Relaxed structures: P21/m ZrTe3(001) on Fd-3m Ti2C(100)

3 cells of ZrTe3(001) on 2 of Ti2C(100), with [100] along [011]; the film is strained by +2.9% and +2.2% in the plane and −0.9% along its normal. The learned potential PET-MAD placed the film on the substrate, for up to three pairs of terminations. DFT then relaxed up to 6 Å on each side of the interface, with the rest of the substrate held and the rest of the film rigid, and the same atoms of each slab alone.

The interface (24 C, 36 Te, 48 Ti and 12 Zr atoms), relaxed in r2SCAN+rVV10:
120
Lattice="6.0895 0 0 0 12.179 0 0 0 43.2" pbc="T T F"
C 1.515 0 6.615
C 1.515 6.089 6.615
C 4.572 6.088 6.617
C 4.572 12.177 6.617
Ti 3.043 1.426 6.768
Ti 6.089 1.419 6.847
Ti 0.002 4.67 6.84
Ti 3.044 4.661 6.766
Ti 3.043 7.515 6.768
Ti 6.089 7.508 6.847
Ti 0.002 10.759 6.84
Ti 3.044 10.751 6.766
Ti 1.582 -0.001 8.828
Ti 4.506 0 8.827
C 3.044 1.513 8.827
Ti 1.597 3.045 8.837
Ti 4.488 3.047 8.836
C 3.044 4.576 8.826
Ti 1.582 6.088 8.828
Ti 4.506 6.09 8.827
C 3.044 7.603 8.827
Ti 1.597 9.134 8.837
Ti 4.488 9.136 8.836
C 3.044 10.665 8.826
Ti 3.044 1.598 10.915
C 1.52 3.044 10.94
C 4.57 3.044 10.938
Ti 3.045 4.496 10.916
Ti 3.044 7.687 10.915
C 1.52 9.133 10.94
C 4.57 9.133 10.938
Ti 3.045 10.585 10.916
Ti 0 1.595 10.986
Ti 0.001 4.496 10.985
Ti 0 7.684 10.986
Ti 0.001 10.585 10.985
Ti 1.434 3.049 13.044
Ti 4.653 3.057 13.034
Ti 1.447 9.127 13.031
Ti 4.643 9.12 13.033
C 6.082 1.512 13.069
C 0.008 4.588 13.094
C 0.009 7.611 13.106
C 6.081 10.646 13.069
Ti 1.432 12.161 13.089
Ti 4.632 12.162 13.098
Ti 1.462 6.109 13.17
Ti 4.652 6.107 13.168
Ti 3.033 1.403 15.112
Ti 6.06 1.422 15.159
Ti 0.018 4.662 15.183
Ti 3.071 4.684 15.24
Ti 0.024 7.573 15.217
Ti 3.042 10.688 15.223
Ti 6.077 10.686 15.151
C 1.508 12.129 15.167
C 4.554 12.136 15.199
C 1.542 6.126 15.304
C 4.595 6.12 15.308
Ti 3.072 7.555 15.342
Ti 1.597 0.022 17.232
C 2.94 1.548 17.166
Ti 1.597 3.038 17.192
Ti 4.41 0.061 17.297
C 3.067 4.45 17.307
C 3.037 10.699 17.313
Ti 4.427 2.955 17.377
C 3.084 7.647 17.421
Ti 4.474 6.021 17.462
Ti 1.683 6.051 17.466
Ti 1.704 9.176 17.716
Ti 4.448 9.2 17.68
Te 0.094 4.055 19.155
Te 0.029 7.545 19.21
Te 0.053 11.167 19.179
Te 3.626 1.517 20.015
Te 3.209 5.681 20.267
Te 3.189 9.485 20.291
Zr 4.595 3.609 21.73
Zr 4.598 11.595 21.749
Zr 4.608 7.557 21.849
Te 1.327 3.506 22.737
Te 1.327 11.667 22.741
Te 1.312 7.581 22.813
Te 4.352 1.506 23.829
Te 4.35 5.533 23.924
Te 4.356 9.629 23.907
Zr 1.219 1.495 24.94
Zr 1.219 5.554 24.94
Zr 1.219 9.614 24.94
Te 2.619 3.522 26.603
Te 2.619 7.582 26.603
Te 2.619 11.642 26.603
Te 5.962 3.531 26.685
Te 5.962 7.59 26.685
Te 5.962 11.65 26.685
Te 4.206 1.516 29.975
Te 4.206 5.576 29.975
Te 4.206 9.636 29.975
Te 1.465 1.476 30.079
Te 1.465 5.535 30.079
Te 1.465 9.595 30.079
Zr 2.868 3.518 31.732
Zr 2.868 7.577 31.732
Zr 2.868 11.637 31.732
Te 5.898 3.53 32.808
Te 5.898 7.59 32.808
Te 5.898 11.649 32.808
Te 2.866 1.492 33.889
Te 2.866 5.552 33.889
Te 2.866 9.611 33.889
Zr 5.901 1.497 34.967
Zr 5.901 5.556 34.967
Zr 5.901 9.616 34.967
Te 1.209 3.52 36.638
Te 1.209 7.58 36.638
Te 1.209 11.64 36.638
Te 4.561 3.533 36.692
Te 4.561 7.593 36.692
Te 4.561 11.652 36.692

The strained slab of P21/m ZrTe3(001) alone (36 Te and 12 Zr atoms), relaxed in r2SCAN+rVV10:
48
Lattice="6.0895 0 0 0 12.179 0 0 0 30.24" pbc="T T F"
Te 2.864 1.469 6.789
Te 5.606 1.464 6.772
Te 2.87 5.53 6.779
Te 5.611 5.524 6.781
Te 2.862 9.591 6.79
Te 5.604 9.584 6.769
Zr 4.241 3.497 8.488
Zr 4.242 7.558 8.488
Zr 4.242 11.615 8.488
Te 1.19 3.497 9.558
Te 1.19 7.557 9.559
Te 1.189 11.617 9.558
Te 4.245 1.468 10.645
Te 4.244 5.528 10.645
Te 4.245 9.586 10.646
Zr 1.19 1.467 11.715
Zr 1.19 5.527 11.715
Zr 1.19 9.586 11.715
Te 2.591 3.495 13.378
Te 2.591 7.555 13.378
Te 2.591 11.614 13.378
Te 5.934 3.503 13.46
Te 5.934 7.563 13.46
Te 5.934 11.622 13.46
Te 4.178 1.489 16.75
Te 4.178 5.548 16.75
Te 4.178 9.608 16.75
Te 1.436 1.448 16.854
Te 1.436 5.508 16.854
Te 1.436 9.567 16.854
Zr 2.839 3.49 18.507
Zr 2.839 7.55 18.507
Zr 2.839 11.609 18.507
Te 5.87 3.502 19.583
Te 5.87 7.562 19.583
Te 5.87 11.622 19.583
Te 2.838 1.464 20.664
Te 2.838 5.524 20.664
Te 2.838 9.584 20.664
Zr 5.873 1.469 21.742
Zr 5.873 5.529 21.742
Zr 5.873 9.588 21.742
Te 1.181 3.493 23.413
Te 1.181 7.552 23.413
Te 1.181 11.612 23.413
Te 4.532 3.506 23.467
Te 4.532 7.565 23.467
Te 4.532 11.625 23.467
